Relaxed structures: Fd-3m Lu2Ti2O7(100) on F-43m BN(100)

1 cell of Lu2Ti2O7(100) on 8 of BN(100), with [01-1] along [001]; the film is strained by +2.8% and +2.8% in the plane and −1.6% along its normal. The learned potential PET-MAD placed the film on the substrate, for up to three pairs of terminations. DFT then relaxed up to 6 Å on each side of the interface, with the rest of the substrate held and the rest of the film rigid, and the same atoms of each slab alone.

The strained slab of Fd-3m Lu2Ti2O7(100) alone (16 Lu, 56 O and 16 Ti atoms), relaxed in r2SCAN+rVV10:
88
Lattice="5.1061 5.1061 0 -5.1061 5.1061 0 0 0 34.56" pbc="T T F"
O 1.752 6.79 6.575
O -1.072 3.954 6.957
Ti -2.359 2.811 7.567
Lu 0.186 5.558 7.601
O -3.094 4.464 8.516
O -1.275 1.765 8.737
O 1.157 4.279 8.933
O 1.272 7.143 8.942
O -1.146 6.336 9.303
Lu 2.539 5.551 9.898
Lu 0.104 2.784 10.044
Ti -2.568 5.14 10.007
Ti 0.056 7.564 10.191
O -3.443 6.585 10.902
O -3.881 3.908 11.036
O -1.378 8.678 11.036
O -1.264 4.21 11.071
O -1.24 1.393 11.332
O 0.902 6.378 11.288
O 1.167 3.814 11.88
Ti 2.423 2.592 12.378
Lu -2.523 2.676 12.428
Lu 4.916 5.013 12.415
Ti -0.072 5.123 12.537
O -1.351 6.376 13.237
O 1.19 1.696 13.64
O 1.216 5.938 13.641
O -0.914 3.838 13.664
O 3.324 3.813 13.66
O 1.203 8.927 13.652
O 3.757 6.378 14.065
Ti -0.077 2.531 14.885
Lu -2.633 5.1 14.876
Ti 2.471 5.09 14.867
Lu -0.076 7.648 14.873
O 1.204 3.824 15.68
O 0.772 1.258 16.087
O -1.337 3.384 16.105
O 3.742 4.252 16.107
O -1.35 6.372 16.097
O 1.638 6.393 16.082
O 1.2 8.928 16.513
Lu 2.478 2.538 17.323
Lu -0.069 5.101 17.317
Ti 5.024 5.078 17.322
Ti 2.48 7.642 17.318
O 3.755 6.376 18.126
O -1.782 3.813 18.549
O 1.203 3.821 18.54
O -3.89 5.938 18.53
O 1.19 6.802 18.529
O -0.914 8.944 18.553
O -1.349 6.378 18.953
Lu -0.076 2.542 19.761
Ti -2.635 5.09 19.755
Lu 2.473 5.1 19.765
Ti -0.077 7.637 19.774
O 1.205 8.93 20.569
O -1.364 4.252 20.995
O -3.468 6.393 20.971
O 0.772 6.365 20.976
O 3.756 6.372 20.985
O -1.337 8.49 20.993
O 1.2 3.822 21.402
Ti 2.446 2.578 22.063
Lu 5.047 5.08 22.149
Ti -0.176 5.139 22.327
Lu 2.466 7.617 22.289
O -1.371 6.389 22.834
O 1.168 8.956 23.341
O 1.246 1.658 23.379
O 3.36 3.775 23.401
O -1.002 3.91 23.682
O 1.116 6.037 23.686
O 3.712 6.415 23.76
Ti 0.094 2.424 24.558
Ti 2.567 4.922 24.571
Lu -2.741 5.155 24.681
Lu -0.134 7.729 24.665
O 1.261 3.738 25.396
O -1.539 6.554 25.748
O 0.496 1.209 25.78
O 3.753 4.563 25.83
O 1.3 8.801 26
Lu 2.497 2.525 27.124
Ti 0.26 9.849 27.171
O -3.715 5.914 28.016
O -0.886 8.701 28.02

The strained slab of Fd-3m Lu2Ti2O7(100) alone (16 Lu, 56 O and 16 Ti atoms), relaxed in r2SCAN+rVV10:
88
Lattice="5.1061 5.1061 0 -5.1061 5.1061 0 0 0 34.56" pbc="T T F"
O -1.513 8.56 6.604
Ti -2.421 7.57 7.789
Lu 4.622 4.843 7.886
O 0.848 2.111 8.208
O -1.618 6.101 8.46
O 1.206 5.535 8.747
O 1.015 8.958 8.85
O 3.384 3.539 9.085
O 3.84 6.178 9.322
Lu 0.088 7.113 9.611
Ti 0.034 2.328 9.916
Ti 2.32 5.051 10.03
Lu -2.658 4.888 10.078
O -1.394 3.267 10.822
O 0.941 1.142 10.944
O 1.192 3.706 10.89
O -1.248 6.298 11.179
O 1.595 6.394 11.158
O 3.731 4.385 11.371
O -3.693 3.884 11.82
Lu -2.415 7.744 12.348
Ti -2.475 2.613 12.387
Ti -0.023 10.188 12.403
Lu 0.113 5.27 12.506
O -1.165 1.317 13.202
O -1.596 3.86 13.625
O 1.389 3.868 13.616
O -3.704 5.986 13.606
O 1.376 6.849 13.605
O -0.728 8.991 13.629
O -1.163 6.426 14.03
Lu 0.11 2.589 14.837
Ti -2.449 5.137 14.832
Lu 2.659 5.147 14.841
Ti 0.109 7.684 14.85
O -3.716 3.871 15.645
O -3.282 6.44 16.047
O -1.164 1.314 16.061
O -1.179 4.299 16.072
O 0.958 6.412 16.052
O -1.151 8.537 16.069
O 1.386 3.87 16.478
Lu -2.442 2.585 17.288
Lu -4.989 5.148 17.282
Ti 0.104 5.125 17.287
Ti -2.44 7.69 17.283
O -1.165 6.423 18.09
O 1.376 1.743 18.494
O -3.717 3.868 18.505
O -0.728 3.885 18.517
O 3.51 3.86 18.514
O 1.402 5.986 18.495
O -1.163 1.319 18.918
Ti 0.109 2.578 19.739
Lu -2.447 5.147 19.729
Ti 2.657 5.137 19.72
Lu 0.11 7.696 19.726
O 1.39 3.871 20.533
O 0.958 1.306 20.941
O 1.824 6.44 20.935
O -1.151 3.431 20.958
O 3.928 4.299 20.96
O -1.164 6.42 20.95
O -3.72 3.87 21.366
Lu 2.566 2.607 22.084
Ti -2.388 2.725 22.165
Lu 0.074 5.124 22.234
Ti -5.028 5.182 22.184
O -1.182 1.294 22.756
O -1.712 4.08 23.206
O 1.503 3.949 23.422
O -3.702 6.197 23.419
O 1.554 6.874 23.63
O -1.008 6.619 23.697
O -0.575 9.19 23.746
Lu 2.921 5.354 24.536
Ti -2.353 5.486 24.547
Ti 0.372 7.779 24.659
Lu 0.694 2.611 25.01
O -3.513 3.993 25.25
O -0.856 4.434 25.506
O -1.149 1.671 25.79
O -2.796 6.606 25.837
O 1.679 4.344 26.176
O 0.617 6.989 26.389
Lu -2.192 3.184 26.706
Ti 0.196 5.15 26.811
O -0.796 4.263 28.005
